Relaxed point defects in SbMg2Cu3O6 (C2/m)

Each is one defect in a periodic cell, named by the atoms that it adds and removes. Nearby atoms may have rearranged, and its site needn't be the most stable one. Unless it was free, the lattice is the bulk crystal's, which may come from another functional.

O in place of one Sb atom (Cu24Mg16O49Sb7, charge -3), loosely relaxed in r2SCAN+rVV10:
96
Lattice="-10.6472 0 0.0274 -5.3236 9.226 0.0137 3.5722 0 -11.4618" pbc="T T T"
Mg -4.514 1.441 -11.416
Sb 0.931 4.577 -11.45
O -1.741 8.607 -11.434
Mg -9.785 7.733 -11.302
O -2.542 7.676 -10.509
O -2.54 1.487 -10.426
O -5.26 3.136 -10.386
O 0.032 3.133 -10.445
O -8.013 4.625 -10.415
O -2.706 4.585 -10.41
O -10.605 6.047 -10.391
O -5.216 6.101 -10.426
O -7.855 7.683 -10.4
O -5.362 9.173 -10.424
O -8.075 1.628 -10.295
O -10.21 9.223 -10.164
Cu -2.408 8.003 -8.664
Cu -2.702 1.418 -8.607
Cu -8.02 1.523 -8.552
Cu -5.324 3.136 -8.56
Cu 0.061 3.149 -8.612
Cu -7.962 4.559 -8.58
Cu -2.65 4.588 -8.581
Cu -10.655 6.081 -8.557
Cu -5.3 6.055 -8.593
Cu -7.99 7.776 -8.578
Cu -5.277 9.216 -8.606
Cu -10.557 9.208 -8.47
O -2.713 1.491 -6.759
O -0.021 3.145 -6.764
O -2.679 7.772 -6.776
O -5.237 9.218 -6.765
O -7.988 1.49 -6.694
O -5.352 3.124 -6.711
O -7.911 4.609 -6.725
O -2.596 4.626 -6.737
O -10.68 6.105 -6.708
O -5.341 6.095 -6.741
O -8.029 7.732 -6.735
O -5.291 0.004 -6.648
Mg -0.874 1.538 -5.776
Sb -8.863 0.007 -5.703
Sb -3.54 -0.001 -5.719
Mg -6.206 1.538 -5.659
Mg -8.863 3.069 -5.704
Mg -3.539 3.075 -5.718
Sb -6.198 4.615 -5.708
Sb -0.879 4.614 -5.726
Mg -8.863 6.151 -5.704
Mg -3.54 6.178 -5.715
Mg -11.532 7.693 -5.664
Mg -6.195 7.693 -5.742
O -1.791 0.005 -4.787
O -9.738 1.49 -4.712
O -4.367 1.49 -4.677
O -7.057 3.145 -4.671
O -1.726 3.123 -4.724
O -9.813 4.609 -4.682
O -4.482 4.625 -4.696
O -12.383 6.094 -4.665
O -7.046 6.105 -4.7
O -9.697 7.732 -4.674
O -4.402 7.774 -4.655
O -12.489 9.218 -4.642
Cu -9.701 1.525 -2.854
Cu -1.749 3.135 -2.874
Cu -4.425 4.584 -2.853
Cu -7.069 6.081 -2.851
Cu -7.169 9.205 -2.937
Cu -4.376 1.418 -2.83
Cu -7.135 3.148 -2.823
Cu -9.76 4.558 -2.827
Cu -12.42 6.052 -2.813
Cu -9.731 7.776 -2.83
Cu -4.685 8.017 -2.767
Cu -12.444 9.218 -2.801
O -7.491 9.216 -1.239
O -9.64 1.63 -1.112
O -4.527 1.484 -1.011
O -7.102 3.132 -0.99
O -1.811 3.136 -1.048
O -9.706 4.624 -0.992
O -4.366 4.585 -1.024
O -7.115 6.045 -1.017
O -12.503 6.101 -0.981
O -9.863 7.683 -1.009
O -12.356 9.174 -0.983
O -4.538 7.68 -0.922
Mg -7.937 7.73 -0.106
Mg -2.552 1.436 -0.02
Mg -10.645 2.847 0.028
Mg -5.32 3.036 0.013
Sb -8.002 4.576 0.016
Mg -10.646 6.129 0.027
Mg -5.323 6.058 0.013
Sb -10.645 9.203 0.028

O in place of one Sb atom (Cu24Mg16O49Sb7, charge -5), loosely relaxed in r2SCAN+rVV10:
96
Lattice="-10.6472 0 0.0274 -5.3236 9.226 0.0137 3.5722 0 -11.4618" pbc="T T T"
Sb -4.435 4.608 -11.417
Mg -9.856 7.769 -11.407
O -2.321 7.955 -10.79
O -0.029 0.032 -10.463
O 0.016 3.161 -10.452
O -2.554 1.508 -10.439
O -5.241 3.11 -10.394
O -2.692 4.581 -10.44
O -8.039 4.65 -10.411
O -5.441 5.923 -10.371
O -10.59 6.069 -10.384
O -7.87 7.728 -10.431
O -5.009 0.008 -10.255
O -8.104 1.786 -10.262
O -3.357 7.163 -10.01
Cu 0.115 0.028 -8.644
Cu -2.704 1.442 -8.625
Cu -5.322 3.108 -8.572
Cu 0.1 3.151 -8.624
Cu -7.953 4.54 -8.585
Cu -2.633 4.667 -8.606
Cu -5.317 6.006 -8.568
Cu -10.609 6.074 -8.562
Cu -8.014 7.801 -8.612
Cu -5.159 0.023 -8.529
Cu -8.032 1.624 -8.536
Cu -2.958 7.527 -8.355
O 0.129 0.022 -6.796
O -2.683 1.511 -6.775
O 0.01 3.157 -6.772
O -8.005 7.737 -6.758
O -5.251 0.007 -6.676
O -7.953 1.5 -6.686
O -5.329 3.128 -6.712
O -7.889 4.615 -6.723
O -2.567 4.635 -6.741
O -10.648 6.12 -6.705
O -5.322 6.088 -6.721
O -2.59 7.766 -6.612
Mg -0.847 1.553 -5.802
Mg -6.175 7.703 -5.782
Sb -8.838 0.035 -5.685
Sb -3.508 0.013 -5.745
Mg -6.169 1.547 -5.674
Mg -8.838 3.082 -5.714
Mg -3.512 3.087 -5.732
Sb -11.496 4.624 -5.704
Sb -6.18 4.616 -5.701
Mg -8.835 6.158 -5.713
Mg -3.512 6.167 -5.687
Mg -11.479 7.706 -5.62
O -1.759 0.014 -4.827
O -4.414 7.766 -4.765
O -7.126 0.039 -4.651
O -9.726 1.515 -4.726
O -4.334 1.498 -4.702
O -7.037 3.145 -4.677
O -1.699 3.126 -4.741
O -9.78 4.616 -4.697
O -4.456 4.618 -4.701
O -12.346 6.087 -4.659
O -7.034 6.114 -4.704
O -9.652 7.75 -4.678
Cu -1.854 0.11 -2.996
Cu -9.692 1.608 -2.871
Cu -1.736 3.128 -2.881
Cu -4.288 7.625 -2.94
Cu -7.113 0.012 -2.816
Cu -4.32 1.426 -2.843
Cu -7.174 3.16 -2.826
Cu -9.72 4.511 -2.838
Cu -4.384 4.673 -2.848
Cu -12.494 6.082 -2.81
Cu -7.115 6.069 -2.85
Cu -9.65 7.817 -2.823
O -2.095 0.165 -1.291
O -4.199 7.413 -1.234
O -9.645 1.73 -1.139
O -1.819 3.177 -1.058
O -4.539 1.526 -1.03
O -7.112 3.167 -1
O -9.697 4.63 -1.014
O -4.373 4.573 -1.021
O -12.41 6.072 -0.983
O -7.175 6.085 -1.02
O -9.789 7.725 -0.998
O -12.324 9.22 -0.996
Mg -7.791 7.883 -0.166
Mg -5.288 6.267 -0.11
Sb -5.305 0.01 0.002
Mg -8.113 1.457 0.016
Mg -2.545 1.524 -0.003
Mg -10.643 2.919 0.018
Mg -5.334 3.079 -0.001
Sb -13.303 4.62 0.027
Mg -10.652 6.143 0.003

O in place of one Sb atom (Cu24Mg16O49Sb7, charge -2, atomic moments summing to 1 μB), loosely relaxed in r2SCAN+rVV10:
96
Lattice="-10.6472 0 0.0274 -5.3236 9.226 0.0137 3.5722 0 -11.4618" pbc="T T T"
Sb 0.93 4.569 -11.45
Mg -9.773 7.709 -11.334
O -2.526 7.701 -10.516
O -2.571 1.467 -10.427
O -5.256 3.126 -10.388
O 0.03 3.123 -10.441
O -8.014 4.615 -10.416
O -2.708 4.584 -10.411
O -10.602 6.045 -10.396
O -5.219 6.095 -10.423
O -7.878 7.688 -10.398
O -5.369 9.171 -10.417
O -8.062 1.607 -10.297
O -10.316 9.201 -10.214
Cu -2.441 8.005 -8.666
Cu -2.672 1.434 -8.602
Cu -8.028 1.523 -8.554
Cu 0.052 3.145 -8.608
Cu -5.32 3.151 -8.563
Cu -7.958 4.567 -8.58
Cu -2.651 4.589 -8.581
Cu -10.647 6.061 -8.562
Cu -5.302 6.054 -8.588
Cu -7.965 7.762 -8.572
Cu -5.288 9.216 -8.595
Cu -10.553 9.222 -8.499
O -2.706 1.49 -6.756
O -0.021 3.145 -6.762
O -2.683 7.777 -6.785
O -5.244 9.221 -6.753
O -5.275 0.011 -6.676
O -7.993 1.492 -6.701
O -5.349 3.13 -6.716
O -7.909 4.615 -6.727
O -2.595 4.628 -6.74
O -10.676 6.106 -6.716
O -5.343 6.1 -6.737
O -8.022 7.741 -6.73
Mg -0.872 1.545 -5.761
Sb -8.863 0.01 -5.703
Sb -3.539 0.004 -5.717
Mg -6.205 1.545 -5.673
Mg -8.862 3.076 -5.703
Mg -3.538 3.082 -5.717
Sb -6.198 4.618 -5.705
Sb -0.878 4.617 -5.728
Mg -8.862 6.153 -5.703
Mg -3.539 6.178 -5.717
Mg -11.531 7.695 -5.68
Mg -6.194 7.695 -5.726
O -1.803 0.011 -4.758
O -9.732 1.493 -4.706
O -4.372 1.49 -4.678
O -7.056 3.145 -4.672
O -1.728 3.13 -4.718
O -9.815 4.615 -4.68
O -4.482 4.627 -4.694
O -12.381 6.1 -4.67
O -7.048 6.107 -4.692
O -9.703 7.741 -4.677
O -12.48 9.221 -4.654
O -4.395 7.777 -4.649
Cu -9.695 1.522 -2.852
Cu -1.754 3.151 -2.872
Cu -4.424 4.586 -2.853
Cu -7.167 9.221 -2.908
Cu -4.407 1.434 -2.833
Cu -7.126 3.143 -2.826
Cu -9.764 4.567 -2.826
Cu -12.418 6.053 -2.819
Cu -7.075 6.062 -2.845
Cu -9.758 7.762 -2.834
Cu -4.638 8.007 -2.768
Cu -12.434 9.217 -2.812
O -7.403 9.2 -1.192
O -9.657 1.607 -1.109
O -4.502 1.468 -1.007
O -7.102 3.122 -0.992
O -1.815 3.126 -1.046
O -9.706 4.615 -0.99
O -4.365 4.583 -1.023
O -7.117 6.045 -1.011
O -12.501 6.096 -0.984
O -9.842 7.688 -1.009
O -12.351 9.171 -0.99
O -4.548 7.702 -0.918
Mg -7.947 7.708 -0.073
Mg -8.084 1.448 0.021
Mg -2.559 1.448 0.007
Mg -10.646 2.85 0.028
Mg -5.322 3.034 0.014
Sb -8.002 4.569 0.015
Mg -10.646 6.122 0.028
Mg -5.322 6.055 0.014
O -5.321 8.639 0.014
Sb -10.646 9.194 0.027

O in place of one Sb atom (Cu24Mg16O49Sb7, charge -4, atomic moments summing to 0.9 μB), loosely relaxed in r2SCAN+rVV10:
96
Lattice="-10.6472 0 0.0274 -5.3236 9.226 0.0137 3.5722 0 -11.4618" pbc="T T T"
Mg -4.553 1.435 -11.42
Mg 1.031 1.483 -11.443
Mg -7.073 2.9 -11.426
Mg -1.751 3.062 -11.434
Sb -9.723 4.601 -11.423
Sb -4.412 4.589 -11.439
Mg -7.063 6.134 -11.423
Mg -9.822 7.746 -11.39
O -2.298 8.243 -11.242
O -2.555 1.487 -10.415
O -5.247 3.142 -10.379
O 0.027 3.151 -10.43
O -8.02 4.644 -10.398
O -2.692 4.593 -10.428
O -10.603 6.064 -10.394
O -5.257 6.084 -10.43
O -7.872 7.712 -10.414
O -5.345 9.188 -10.431
O -8.097 1.749 -10.248
O -2.796 7.34 -10.2
O -10.367 9.195 -10.229
Cu 0.087 0.013 -8.63
Cu -2.707 1.43 -8.6
Cu -5.317 3.131 -8.558
Cu 0.087 3.17 -8.603
Cu -7.979 4.529 -8.574
Cu -2.635 4.648 -8.598
Cu -10.655 6.097 -8.563
Cu -5.262 6.052 -8.604
Cu -8.035 7.806 -8.598
Cu -8.029 1.581 -8.522
Cu -2.581 7.771 -8.486
Cu -10.543 9.207 -8.502
O 0.103 0.028 -6.791
O -2.706 1.509 -6.753
O -0.01 3.16 -6.753
O -5.335 6.09 -6.756
O -5.273 0.014 -6.661
O -7.975 1.505 -6.67
O -5.342 3.128 -6.707
O -7.911 4.613 -6.719
O -2.585 4.638 -6.742
O -10.673 6.123 -6.703
O -8.032 7.748 -6.748
O -2.638 7.77 -6.662
Mg -0.87 1.556 -5.779
Mg -6.196 7.706 -5.794
Sb -8.86 0.032 -5.689
Sb -3.532 0.015 -5.72
Mg -6.191 1.55 -5.657
Mg -8.857 3.087 -5.689
Mg -3.531 3.091 -5.715
Sb -11.517 4.632 -5.696
Sb -6.194 4.622 -5.712
Mg -8.857 6.162 -5.712
Mg -3.533 6.176 -5.715
Mg -11.512 7.708 -5.626
O -1.778 0.01 -4.799
O -4.436 7.767 -4.757
O -9.744 1.508 -4.711
O -4.357 1.5 -4.672
O -1.721 3.137 -4.723
O -7.048 3.157 -4.668
O -9.805 4.628 -4.679
O -4.477 4.636 -4.702
O -12.378 6.096 -4.654
O -7.041 6.123 -4.722
O -9.682 7.747 -4.671
O -7.158 0.025 -4.644
Cu -1.824 0.027 -2.961
Cu -9.7 1.59 -2.855
Cu -1.742 3.149 -2.865
Cu -7.089 6.068 -2.873
Cu -4.386 7.692 -2.923
Cu -7.122 0.03 -2.808
Cu -4.371 1.444 -2.818
Cu -7.139 3.145 -2.817
Cu -9.747 4.546 -2.819
Cu -4.405 4.613 -2.849
Cu -12.442 6.048 -2.802
Cu -9.723 7.785 -2.825
O -2.178 0.075 -1.27
O -4.155 7.352 -1.243
O -9.654 1.703 -1.119
O -4.517 1.504 -0.997
O -7.1 3.133 -0.986
O -1.814 3.148 -1.04
O -4.363 4.542 -1.02
O -9.692 4.631 -0.985
O -12.4 6.052 -0.976
O -7.139 6.051 -1.047
O -9.836 7.705 -1.005
O -12.334 9.217 -0.984
Mg -5.287 6.222 -0.124
Mg -7.9 7.752 -0.133
Sb -10.638 9.22 0.027

Cu in place of one O atom (Cu25Mg16O47Sb8, charge +1), loosely relaxed in r2SCAN+rVV10:
96
Lattice="-10.6472 0 0.0274 -5.3236 9.226 0.0137 3.5722 0 -11.4618" pbc="T T T"
Sb 3.543 0.004 -11.458
Sb -1.783 0.063 -11.205
O -5.217 3.106 -10.455
O 0.008 3.166 -10.489
O -2.704 4.545 -10.452
O -5.375 0.051 -10.432
O -7.933 1.5 -10.408
O -8.014 4.606 -10.42
O -10.601 6.101 -10.397
O -5.255 6.078 -10.434
O -7.981 7.628 -10.352
O -2.604 7.729 -10.42
O -5.234 9.22 -10.375
Cu -3.12 2.639 -9.505
Cu -5.272 0.051 -8.587
Cu -2.245 0.784 -8.619
Cu -7.945 1.433 -8.571
Cu -5.4 3.13 -8.61
Cu -0.116 3.146 -8.645
Cu -7.953 4.635 -8.583
Cu -2.564 4.812 -8.602
Cu -5.29 6.047 -8.595
Cu -10.619 6.066 -8.557
Cu -2.637 7.74 -8.578
Cu -5.167 9.201 -8.56
Cu -8.04 7.575 -8.533
O -2.657 1.384 -6.818
O -5.353 3.1 -6.777
O -0.038 3.116 -6.8
O -2.572 4.629 -6.775
O -5.339 6.077 -6.76
O -7.988 1.445 -6.735
O -7.904 4.603 -6.749
O -10.65 6.082 -6.719
O -8.013 7.688 -6.703
O -2.661 7.728 -6.738
O -10.555 9.197 -6.727
O -5.221 9.189 -6.735
Mg -3.52 3.036 -5.798
Mg -8.854 3.05 -5.751
Mg -6.182 1.511 -5.708
Mg -0.867 1.512 -5.749
Sb -6.188 4.588 -5.735
Sb -0.868 4.59 -5.739
Mg -8.856 6.125 -5.656
Mg -3.526 6.136 -5.721
Mg -11.505 7.67 -5.676
Mg -6.184 7.662 -5.708
Sb -14.161 9.202 -5.671
Sb -8.851 9.196 -5.688
O -9.708 1.475 -4.708
O -4.363 1.472 -4.693
O -7.043 3.109 -4.712
O -1.736 3.103 -4.739
O -9.804 4.565 -4.697
O -4.464 4.575 -4.744
O -12.36 6.068 -4.676
O -7.025 6.062 -4.69
O -4.374 7.72 -4.686
O -7.127 9.203 -4.69
O -9.707 7.741 -4.621
O -12.456 9.211 -4.636
Cu -9.828 1.459 -2.881
Cu -7.083 3.12 -2.879
Cu -1.789 3.154 -2.892
Cu -9.778 4.558 -2.862
Cu -4.379 4.671 -2.916
Cu -7.035 6.051 -2.858
Cu -7.079 9.221 -2.854
Cu -7.019 0.015 -2.792
Cu -4.461 1.405 -2.83
Cu -12.402 6.056 -2.841
Cu -4.431 7.772 -2.85
Cu -9.824 7.876 -2.762
O -4.339 4.726 -1.08
O -1.722 -0.001 -1.029
O -9.89 1.499 -1.046
O -4.508 1.481 -0.97
O -7.127 3.114 -1.026
O -1.836 3.15 -1.044
O -9.711 4.608 -1.023
O -12.451 6.116 -1.003
O -7.116 6.099 -1.019
O -4.467 7.776 -1.01
O -7.026 0.044 -0.932
O -9.855 7.842 -0.906
Mg -5.236 3.176 -0.269
Mg -8.111 1.522 -0.187
Mg -2.673 1.545 -0.016
Mg -10.685 3.079 -0.001
Sb -13.296 4.647 0.022
Sb -8.003 4.635 -0.038
Mg -10.651 6.183 0.001
Mg -5.306 6.19 -0.008
Mg -13.308 7.705 0.034
Mg -8.009 7.706 -0.006

Cu in place of one O atom (Cu25Mg16O47Sb8, charge -1), loosely relaxed in r2SCAN+rVV10:
96
Lattice="-10.6472 0 0.0274 -5.3236 9.226 0.0137 3.5722 0 -11.4618" pbc="T T T"
Mg -4.446 1.558 -11.422
Mg -1.71 6.185 -11.44
Sb -1.745 0.073 -11.314
O -5.293 3.192 -10.452
O 0.129 3.182 -10.469
O -2.658 4.66 -10.473
O -5.357 0 -10.401
O 0.224 0.01 -10.412
O -7.866 1.522 -10.423
O -7.974 4.63 -10.424
O -10.547 6.116 -10.414
O -5.225 6.123 -10.428
O -7.959 7.628 -10.374
O -2.545 7.758 -10.429
Cu -1.629 1.656 -9.355
Cu -2.585 3.793 -8.666
Cu 0.181 0.022 -8.604
Cu -7.953 1.465 -8.579
Cu -5.36 3.216 -8.6
Cu 0.088 3.21 -8.613
Cu -7.946 4.606 -8.579
Cu -10.539 6.103 -8.573
Cu -5.368 6.057 -8.601
Cu -8.045 7.724 -8.553
Cu -2.601 7.846 -8.598
Cu -10.703 9.126 -8.541
Cu -3.621 1.569 -8.416
O 0.012 3.117 -6.765
O -2.572 4.571 -6.805
O -5.373 6.07 -6.764
O -2.679 7.742 -6.766
O -5.241 9.2 -6.754
O -8.011 1.463 -6.731
O -5.385 3.113 -6.743
O -7.923 4.589 -6.732
O -10.662 6.094 -6.736
O -8.039 7.711 -6.706
O -10.591 9.185 -6.695
O -2.72 1.406 -6.641
Mg -0.893 1.508 -5.763
Sb -0.891 4.591 -5.775
Mg -3.534 6.114 -5.807
Mg -6.213 1.514 -5.7
Mg -3.536 3.045 -5.725
Mg -8.869 3.057 -5.695
Sb -6.212 4.59 -5.711
Mg -8.875 6.129 -5.696
Mg -11.532 7.663 -5.68
Mg -6.205 7.662 -5.739
Sb -3.541 9.202 -5.717
Sb -8.867 9.189 -5.638
O -9.725 1.459 -4.689
O -4.444 1.465 -4.667
O -7.068 3.114 -4.669
O -1.715 3.109 -4.72
O -9.83 4.602 -4.694
O -4.48 4.602 -4.729
O -12.395 6.073 -4.711
O -7.054 6.073 -4.694
O -4.385 7.702 -4.718
O -12.49 9.204 -4.655
O -7.114 9.159 -4.667
O -9.735 7.71 -4.626
Cu -9.735 1.446 -2.85
Cu -1.74 3.173 -2.888
Cu -9.748 4.636 -2.86
Cu -4.371 4.671 -2.896
Cu -12.399 6.081 -2.87
Cu -7.057 6.081 -2.859
Cu -4.415 7.748 -2.872
Cu -7.01 9.19 -2.851
Cu -7.142 0.029 -2.817
Cu -4.418 1.533 -2.842
Cu -7.079 3.083 -2.823
Cu -9.794 7.8 -2.78
O -1.751 3.178 -1.052
O -4.298 4.709 -1.061
O -1.657 0.018 -1.043
O -7.075 0.054 -0.986
O -9.777 1.504 -1.013
O -4.387 1.58 -1.035
O -7.092 3.092 -0.97
O -9.644 4.659 -1.03
O -12.402 6.128 -1.031
O -7.096 6.126 -1.028
O -4.439 7.766 -1.028
O -9.789 7.833 -0.941
Mg -5.233 3.19 -0.133
Sb -10.619 0.018 0.018
Mg -2.607 1.565 -0.038
Mg -10.617 3.112 -0.015
Sb -7.937 4.642 0.02
Sb -13.242 4.664 0.008
Mg -10.6 6.199 0.02
Mg -13.264 7.715 0.018
Mg -7.949 7.713 0.002

Cu in place of one O atom (Cu25Mg16O47Sb8, charge -3), loosely relaxed in r2SCAN+rVV10:
96
Lattice="-10.6472 0 0.0274 -5.3236 9.226 0.0137 3.5722 0 -11.4618" pbc="T T T"
Sb -1.817 0.038 -11.402
Mg -7.131 6.176 -11.431
Sb -12.4 9.225 -11.36
O -0.075 0.024 -10.457
O -2.582 1.589 -10.452
O -5.32 3.21 -10.464
O -0.002 3.166 -10.498
O -2.732 4.628 -10.497
O -8.084 4.65 -10.454
O -10.641 6.108 -10.46
O -5.33 6.13 -10.47
O -8.072 1.621 -10.436
O -2.77 7.611 -10.449
O -7.994 7.763 -10.375
Cu -5.677 0.089 -9.395
Cu -5.244 2.398 -8.659
Cu -0.076 3.129 -8.653
Cu -2.59 4.555 -8.662
Cu 0.057 0.015 -8.632
Cu -7.864 1.455 -8.618
Cu -2.404 1.725 -8.576
Cu -8.037 4.678 -8.62
Cu -10.661 6.091 -8.614
Cu -5.356 6.156 -8.641
Cu -2.608 7.749 -8.632
Cu -8.006 7.74 -8.49
Cu -4.145 0.384 -7.854
O -7.943 1.439 -6.768
O -5.356 3.138 -6.842
O 0.003 3.098 -6.815
O -7.92 4.594 -6.8
O -2.563 4.594 -6.826
O -10.679 6.043 -6.781
O -5.33 6.104 -6.821
O -2.614 7.744 -6.789
O -5.17 9.209 -6.806
O -2.63 1.503 -6.73
O -8.006 7.718 -6.649
O -10.526 9.158 -6.294
Mg -0.853 1.489 -5.765
Mg -8.834 3.044 -5.791
Mg -3.541 3.049 -5.804
Sb -6.173 4.589 -5.808
Sb -0.862 4.566 -5.776
Mg -8.853 6.117 -5.754
Mg -3.515 6.133 -5.83
Mg -6.176 7.682 -5.762
Mg -6.167 1.535 -5.686
Sb -14.15 9.206 -5.709
Mg -11.51 7.626 -5.641
Sb -8.886 9.145 -5.073
O -7.085 3.159 -4.751
O -4.467 4.666 -4.785
O -4.297 7.668 -4.766
O -9.624 1.508 -4.73
O -1.712 3.112 -4.746
O -9.805 4.509 -4.737
O -12.42 6.011 -4.726
O -7.017 6.046 -4.749
O -4.544 1.863 -4.586
O -12.515 9.2 -4.599
O -6.603 9.195 -4.585
O -9.881 7.279 -4.522
Cu -9.705 1.514 -2.878
Cu -7.121 3.182 -2.911
Cu -1.776 3.181 -2.917
Cu -9.79 4.592 -2.893
Cu -4.439 4.661 -2.941
Cu -12.44 6.043 -2.885
Cu -7.085 6.015 -2.917
Cu -4.396 7.677 -2.921
Cu -7.229 0.025 -2.779
Cu -1.405 0 -2.815
Cu -4.616 1.744 -2.809
Cu -9.988 7.462 -2.747
O -7.164 3.177 -1.065
O -1.858 3.161 -1.08
O -4.409 4.635 -1.087
O -7.207 6.107 -1.08
O -4.485 7.685 -1.089
O -1.702 0.013 -1
O -4.517 1.484 -1.011
O -9.796 1.551 -1.038
O -9.763 4.662 -1.046
O -12.481 6.109 -1.035
O -9.89 7.775 -0.955
O -7.152 0.042 -0.916
Mg -5.359 3.116 -0.067
Sb -2.707 4.628 -0.051
Mg -5.39 6.173 -0.06
Mg -2.698 1.55 -0.045
Mg -8.018 1.65 0.017
Mg -10.69 3.091 -0.011
Sb -8.042 4.646 -0.02
Mg -13.355 7.654 -0.035
Mg -8.039 7.715 -0.034

Cu in place of one Mg atom (Cu25Mg15O48Sb8, charge -1), relaxed in r2SCAN+rVV10:
96
Lattice="-10.6472 0 0.0274 -5.3236 9.226 0.0137 3.5722 0 -11.4618" pbc="T T T"
Mg -4.43 1.549 -11.439
O -7.987 1.391 -10.374
O -2.6 1.479 -10.425
O -5.153 3.135 -10.378
O 0.045 3.131 -10.427
O -2.684 4.626 -10.429
O -8.072 4.684 -10.388
O -10.602 6.103 -10.411
O -5.262 6.105 -10.41
O -7.93 7.745 -10.416
O -2.603 7.726 -10.426
O -10.681 9.216 -10.394
O -5.367 9.223 -10.419
Cu 0.03 0.003 -8.595
Cu -7.997 1.395 -8.555
Cu -2.653 1.457 -8.589
Cu -5.244 3.184 -8.561
Cu 0.018 3.157 -8.596
Cu -2.652 4.615 -8.593
Cu -8.009 4.674 -8.564
Cu -10.615 6.077 -8.573
Cu -5.308 6.071 -8.576
Cu -7.976 7.749 -8.577
Cu -2.652 7.775 -8.588
Cu -10.633 9.218 -8.561
O -0.025 3.13 -6.756
O -2.593 4.618 -6.75
O -5.255 0.002 -6.734
O -8.009 1.483 -6.718
O -2.69 1.481 -6.747
O -5.35 3.132 -6.725
O -7.914 4.616 -6.725
O -10.674 6.101 -6.73
O -5.349 6.097 -6.733
O -8.011 7.744 -6.733
O -2.689 7.746 -6.742
O -5.251 9.225 -6.737
Sb -3.54 -0.001 -5.719
Sb 1.784 0 -5.727
Mg -6.202 1.54 -5.707
Mg -0.878 1.539 -5.732
Mg -8.863 3.076 -5.706
Mg -3.54 3.077 -5.722
Sb -6.203 4.616 -5.707
Sb -0.877 4.615 -5.734
Mg -8.863 6.153 -5.709
Mg -3.54 6.153 -5.72
Mg -11.526 7.689 -5.699
Mg -6.202 7.689 -5.713
O -1.826 0.001 -4.706
O -9.721 1.484 -4.686
O -4.39 1.482 -4.694
O -7.055 3.132 -4.685
O -1.731 3.132 -4.719
O -9.81 4.615 -4.696
O -4.487 4.616 -4.694
O -12.377 6.096 -4.68
O -7.054 6.101 -4.686
O -9.716 7.742 -4.683
O -4.393 7.743 -4.694
O -12.473 9.224 -4.67
Cu -4.423 1.462 -2.852
Cu -1.844 3.176 -2.884
Cu -4.427 4.61 -2.851
Cu -9.706 4.68 -2.861
Cu -7.103 0.001 -2.841
Cu -9.747 1.407 -2.847
Cu -7.09 3.161 -2.846
Cu -12.415 6.067 -2.839
Cu -7.105 6.077 -2.841
Cu -9.749 7.751 -2.839
Cu -4.435 7.773 -2.849
Cu -7.092 9.219 -2.85
O -1.924 3.13 -1.066
O -7.036 -0.001 -1.005
O -9.753 1.406 -1.025
O -4.478 1.481 -1.015
O -7.122 3.13 -1.014
O -4.393 4.626 -1.014
O -9.643 4.705 -1.042
O -12.462 6.103 -1.005
O -7.117 6.105 -1.003
O -9.795 7.747 -1.001
O -4.474 7.73 -1.012
O -7.043 9.216 -1.016
Sb -5.324 0 0.009
Sb -0.002 0.001 0
Mg -2.652 1.546 0.002
Cu -10.66 3.085 0.011
Mg -5.326 3.079 0.011
Sb -7.984 4.615 0.017
Sb -2.667 4.612 -0.002
Mg -10.647 6.134 0.02
Mg -5.325 6.154 0.011
Mg -13.315 7.686 0.028
Mg -7.983 7.685 0.019

Mg in place of one O atom (Cu24Mg17O47Sb8, charge +2), loosely relaxed in r2SCAN+rVV10:
96
Lattice="-10.6472 0 0.0274 -5.3236 9.226 0.0137 3.5722 0 -11.4618" pbc="T T T"
Sb -1.774 0.03 -11.25
O 0.052 3.144 -10.472
O -2.594 7.723 -10.457
O -5.369 0.013 -10.448
O -7.918 1.473 -10.431
O -5.246 3.09 -10.43
O -8.005 4.595 -10.437
O -2.678 4.587 -10.435
O -10.58 6.093 -10.426
O -5.251 6.066 -10.446
O -7.964 7.588 -10.401
O -5.217 9.174 -10.419
Cu -2.283 0.874 -8.838
Cu -5.879 3.112 -8.655
Cu -2.41 5.109 -8.657
Cu -5.302 0.02 -8.616
Cu -7.936 1.442 -8.597
Cu -0.006 3.146 -8.645
Cu -7.974 4.616 -8.605
Cu -5.289 6.043 -8.619
Cu -10.607 6.082 -8.596
Cu -8.027 7.594 -8.587
Cu -2.625 7.749 -8.62
Cu -5.177 9.183 -8.607
Mg -3.5 2.977 -7.947
O -2.712 1.451 -6.925
O -7.977 1.459 -6.758
O -5.252 3.124 -6.802
O -0.019 3.11 -6.812
O -2.6 4.505 -6.824
O -7.892 4.585 -6.77
O -10.669 6.075 -6.759
O -5.335 6.07 -6.787
O -8.014 7.709 -6.758
O -2.66 7.729 -6.78
O -10.567 9.219 -6.761
O -5.22 9.197 -6.781
Mg -0.849 1.51 -5.811
Sb -0.848 4.579 -5.765
Mg -3.533 6.15 -5.769
Mg -6.189 1.507 -5.716
Mg -8.838 3.048 -5.732
Sb -6.19 4.611 -5.745
Mg -8.858 6.136 -5.688
Mg -11.517 7.666 -5.697
Mg -6.188 7.679 -5.741
Sb -14.164 9.206 -5.702
Sb -8.866 9.189 -5.741
Mg -3.536 3.075 -5.267
O -1.826 0.031 -4.777
O -4.393 1.42 -4.674
O -9.703 1.472 -4.732
O -6.997 3.118 -4.716
O -1.659 3.084 -4.721
O -9.794 4.581 -4.717
O -4.496 4.671 -4.7
O -12.389 6.033 -4.735
O -7.039 6.083 -4.721
O -9.712 7.739 -4.674
O -4.382 7.724 -4.729
O -12.461 9.203 -4.667
Cu -1.759 0.034 -2.921
Cu -9.805 1.447 -2.898
Cu -7.032 3.111 -2.852
Cu -1.661 3.126 -2.871
Cu -9.733 4.561 -2.873
Cu -4.452 4.746 -2.867
Cu -12.425 6.023 -2.886
Cu -7.068 6.025 -2.879
Cu -4.421 7.755 -2.888
Cu -7.038 0.02 -2.817
Cu -4.494 1.349 -2.801
Cu -9.814 7.858 -2.812
O -9.852 1.481 -1.063
O -4.459 7.75 -1.051
O -7.028 9.214 -1.064
O -7.027 0.039 -0.96
O -4.51 1.49 -0.954
O -7.098 3.076 -0.98
O -1.815 3.122 -1.046
O -9.673 4.582 -1.034
O -4.348 4.667 -1.05
O -12.447 6.081 -1.048
O -7.123 6.06 -1.042
O -9.846 7.822 -0.959
Mg -8.09 1.514 -0.122
Mg -5.253 3.153 -0.12
Mg -7.995 7.674 -0.058
Mg -2.663 1.521 -0.032
Mg -10.662 3.063 -0.032
Sb -13.283 4.622 0.001
Sb -7.974 4.595 0
Mg -10.631 6.152 -0.047
Mg -5.308 6.168 -0.044
Mg -13.294 7.685 -0.012
Sb -5.333 9.215 -0.028
